Tetragonal Y2SnMoO8 from first principles

This crystal was derived from La2GeMoO8 (I-4; itself a constructed crystal) by replacing La by Y, then replacing Ge by Sn.

How was it computed?
HSE06: hybrid DFT (our DFT code), gave the structure
r2SCAN: meta-GGA DFT (our DFT code), relaxed for itself
CHGNet 0.3.0+D3(BJ): machine-learned potential, relaxed for itself

Computing times, on virtual CPUs of a shared AMD EPYC server
Method | k-points | One run
HSE06 (our DFT code) | 4×4×4 | 69 s on 2 CPUs
r2SCAN (our DFT code) | 6×6×6 | 58 s on 1 CPU
r2SCAN-L (VASP) | 6×6×6 | not given
mBJ (VASP) | 6×6×6 | not given
DD-RSH-CAM (VASP) | 3×3×3 | not given
HSE06+BSE (VASP) | 5×5×5 | not given
CHGNet 0.3.0+D3(BJ) | n/a | under 1 s on 1 CPU
One run is the wall time to compute the 12-atom cell from scratch, at fixed geometry with those k-points, plus any analysis of its bands, orbitals and charges, which differs between methods. One run of DD-RSH-CAM (VASP) leaves out the run for its permittivity. Semilocal runs correct the energies, forces and stresses of HSE06 (our DFT code) for a coarse k-mesh, and a single run's time leaves them out. The time of a method with +BSE in its name includes its semilocal bands and screening, but not the run whose gap it borrows.

Where are the atoms?
The crystal is tetragonal (I-4). Its primitive cell in extended XYZ format, in Å:
12
Lattice="-5.2004 0 0 0 -5.2004 0 -2.6002 2.6002 5.5238" pbc="T T T"
O -0.886 -3.815 1.826
O -3.985 1.715 3.698
O -4.315 -1.385 1.826
O -6.415 -1.715 3.698
O -3.548 -3.993 1.021
O -3.807 -0.948 4.502
O -1.653 -1.207 1.021
O -6.593 0.948 4.502
Sn -2.6 -2.6 0
Mo -5.2 -2.6 2.762
Y 0 0 0
Y -2.6 0 2.762

What does the calculation predict?
Band gap (eV): HSE06 gives 4.16, r2SCAN gives 2.92
Formation energy (eV/atom): HSE06 gives −2.673, r2SCAN gives −2.860
Volume per atom (Å³): HSE06 gives 12.45, r2SCAN gives 12.48, CHGNet 0.3.0+D3(BJ) gives 12.68
Highest TO phonon at Γ (cm⁻¹): HSE06 gives 899, r2SCAN gives 861, CHGNet 0.3.0+D3(BJ) gives 797

In HSE06 the gap is nearly direct. The hybrid DD-RSH-CAM in the program VASP disagrees on the band gap, giving 5.41 eV. Excitons were added by the Bethe-Salpeter equation (HSE06+BSE, in VASP), on r2SCAN bands moved rigidly to the gap of HSE06. In tests, such excitons' binding energies lay 10 to 90% above those of published calculations. The ions are held still. In a polar crystal their screening weakens the real binding, at times severalfold if it is well under 1 eV. The equation's k-mesh and limited bands can put its refractive index 5% off, or 10% near the absorption edge. HSE06's gap is often 1 to 3 eV too narrow in a wide-gap crystal, and about 1 eV in a thin film, which puts the excitons too low by as much, and an index up to 15% too high. In HSE06+BSE, the lowest direct exciton's binding energy is 1.05 eV, the lowest bright exciton's energy is 3.65 eV and the mean refractive index at 589 nm is 2.14. The binding energy counts from the smallest direct gap, and that exciton is dark or weak.

What is known of its stability?
At 0 K, HSE06 finds no imaginary vibration at the zone centre, though CHGNet 0.3.0+D3(BJ) finds it unstable, with imaginary vibration at the zone centre (down to 74i cm⁻¹).